Relaxed surfaces of Sr3Mg4N4O (R-3m)

Miller indices refer to the conventional cell with roughly a = 3.6 Å, c = 47.0 Å. A slab's termination, or an adsorbate's site, needn't be the most stable one. Unless it was free, the lattice is the bulk crystal's, which may come from another functional.

A (01-18) slab (16 Mg, 16 N, 4 O and 12 Sr atoms), relaxed in r2SCAN:
48
Lattice="3.6179 0 0 0 17.7602 0 0 0 25.6117" pbc="T T F"
Mg 0 3.459 7.923
Mg 1.809 10.499 8.181
Sr 0 0.328 8.37
N 1.809 2.503 8.385
Sr 1.809 7.353 8.514
N 0 9.54 8.629
O 1.809 16.346 8.651
Sr 0 14.432 8.766
N 0 5.379 8.888
N 1.809 12.411 9.138
Mg 1.809 4.423 9.523
Mg 0 11.484 9.762
Mg 1.809 1.91 10.451
Mg 0 8.977 10.696
N 0 0.928 11.047
Sr 1.809 16.6 11.135
N 1.809 8.005 11.335
O 0 14.789 11.327
Sr 0 5.988 11.455
N 1.809 3.845 11.551
Sr 1.809 13.028 11.677
N 0 10.934 11.816
Mg 0 2.883 12.15
Mg 1.809 9.965 12.431
Mg 0 0.425 13.18
Mg 1.809 7.507 13.461
N 1.809 17.216 13.796
Sr 0 15.122 13.935
N 0 6.545 14.061
Sr 1.809 4.403 14.156
N 0 2.385 14.277
O 1.809 13.361 14.285
Sr 0 11.551 14.476
N 1.809 9.462 14.565
Mg 1.809 1.413 14.915
Mg 0 8.48 15.161
Mg 1.809 16.667 15.849
Mg 0 5.967 16.089
N 0 15.739 16.474
N 1.809 5.011 16.724
Sr 1.809 13.718 16.846
N 1.809 0.85 16.983
O 0 11.804 16.96
Sr 0 3.037 17.098
N 0 7.887 17.227
Sr 1.809 10.062 17.242
Mg 0 17.652 17.431
Mg 1.809 6.931 17.688

A (01-15) slab (32 Mg, 32 N, 8 O and 24 Sr atoms), relaxed in r2SCAN:
96
Lattice="7.2358 0 0 1.8089 16.5193 0 0 0 27.2901" pbc="T T F"
O 1.81 15.896 7.749
Sr 3.506 14.403 8.053
Sr 7.347 14.404 8.055
Mg 1.809 10.639 8.22
Mg 5.427 10.652 8.204
N 3.618 9.795 8.82
N 7.236 9.794 8.821
N 1.809 12.659 8.83
N 5.427 12.668 8.825
Sr 1.807 7.624 9.032
Mg 3.618 3.801 9.083
Mg 7.235 3.78 9.113
Sr 5.428 7.655 9.065
Mg 3.626 11.863 9.645
Mg 7.228 11.861 9.646
Sr 7.236 0.704 9.657
N 1.82 2.927 9.722
N 5.416 2.93 9.72
N 3.614 5.823 9.756
N 7.239 5.813 9.759
Sr 3.618 0.878 10.103
Mg 1.815 4.961 10.545
Mg 5.421 4.969 10.544
O 3.668 15.545 10.486
O 7.185 15.544 10.484
Mg 3.607 9.585 10.959
Mg 7.247 9.582 10.962
Sr 1.809 13.859 11.202
Sr 5.427 13.866 11.177
N 5.426 8.774 11.716
N 3.609 11.756 11.722
N 7.245 11.755 11.722
Mg 1.746 2.643 11.849
Mg 5.49 2.645 11.846
N 1.81 8.79 11.762
Sr 3.609 6.816 12.196
Sr 7.244 6.801 12.196
Mg 5.427 10.915 12.441
Mg 1.809 10.914 12.477
N 3.618 1.769 12.592
N 1.803 4.738 12.632
N 5.433 4.74 12.631
N 7.235 1.795 12.702
Sr 3.595 16.313 13.067
Sr 7.259 16.314 13.067
Mg 3.62 3.874 13.348
Mg 7.234 3.886 13.416
O 1.809 14.535 13.634
O 5.427 14.542 13.656
Mg 1.807 8.684 13.942
Mg 5.429 8.671 13.874
Sr 3.641 12.764 14.223
Sr 7.213 12.763 14.223
N 5.427 10.762 14.588
N 3.624 7.819 14.658
N 7.229 7.817 14.659
N 1.808 10.789 14.698
Mg 3.618 1.644 14.813
Mg 7.236 1.643 14.849
Sr 1.818 5.741 15.094
Sr 5.418 5.757 15.094
Mg 3.681 9.915 15.441
Mg 7.173 9.913 15.444
N 3.617 3.768 15.528
N 1.818 0.802 15.568
N 5.418 0.802 15.568
N 7.237 3.784 15.574
Sr 1.809 15.211 16.113
Sr 5.427 15.218 16.089
Mg 1.82 2.972 16.331
Mg 5.416 2.976 16.328
Mg 3.612 7.597 16.745
Mg 7.242 7.588 16.746
O 3.567 13.532 16.805
O 7.286 13.532 16.806
Sr 1.809 11.679 17.187
N 1.812 6.735 17.534
N 5.423 6.744 17.531
Mg 1.801 0.695 17.645
Mg 5.434 0.696 17.644
N 3.607 9.63 17.568
N 7.247 9.627 17.57
Sr 5.426 11.853 17.633
Sr 7.235 4.902 18.225
Mg 1.809 8.757 18.207
Mg 5.427 8.777 18.177
Sr 3.62 4.934 18.258
N 1.809 2.762 18.471
N 5.426 2.763 18.469
N 1.809 16.409 18.465
N 5.427 16.417 18.46
Mg 3.618 1.919 19.07
Mg 7.236 1.905 19.086
Sr 3.73 14.673 19.237
Sr 7.124 14.672 19.235
O 5.426 13.181 19.541

A (0 1 -1 11) slab (20 Mg, 20 N, 5 O and 15 Sr atoms), relaxed in r2SCAN with the first 24 atoms held:
60
Lattice="3.6179 0 0 1.8089 19.4319 0 0 0 27.3283" pbc="T T F"
Mg 3.618 8.209 11.448
N 1.809 3.033 11.538
Sr 3.618 5.085 11.748
Mg 3.618 1.961 12.047
N 1.809 7.137 11.957
N 3.618 9.999 12.759
Mg 1.809 18.824 12.754
Sr 1.809 12.051 12.969
O 3.618 13.875 13.011
Sr 1.809 15.698 13.053
Mg 1.809 8.926 13.268
N 3.618 17.751 13.263
Mg 1.809 6.357 13.975
N 3.618 1.181 14.065
Sr 1.809 3.233 14.275
N 3.618 5.285 14.484
Mg 1.809 0.109 14.574
N 1.809 8.146 15.286
Mg 3.618 16.971 15.281
Sr 3.618 10.199 15.496
O 1.809 12.022 15.538
Sr 3.618 13.846 15.58
Mg 3.618 7.074 15.795
N 1.809 15.899 15.79
Sr 1.809 15.822 7.773
Sr 0 0.001 7.928
Mg 3.618 3.127 7.902
N 3.618 13.93 7.986
O 3.618 17.742 7.997
N 1.809 2.126 8.245
Mg 1.809 12.855 8.219
Sr 1.809 6.814 9.036
N 3.618 4.873 9.132
Mg 1.809 9.861 9.111
N 3.618 8.933 9.444
Mg 1.809 3.831 9.616
N 1.809 11.742 10.117
Mg 1.809 1.239 10.223
Sr 3.618 14.019 10.447
O 1.809 15.779 10.486
Sr 3.618 17.56 10.477
N 3.618 0.204 10.707
Mg 3.618 10.821 10.721
Mg 3.618 4.465 16.528
N 3.618 18.737 16.593
Sr 3.618 1.262 16.805
N 1.809 3.548 17.144
Mg 1.809 17.674 17.146
Mg 1.809 15.067 17.713
N 3.618 6.354 17.788
O 3.618 10.161 18.005
Mg 1.809 5.426 18.145
Sr 1.809 8.468 18.062
Sr 1.809 12.043 18.209
N 3.618 14.027 18.18
Mg 1.809 2.426 19.025
N 1.809 16.769 19.099
N 3.618 1.342 19.276
Mg 3.618 15.768 19.422
Sr 3.618 18.912 19.561
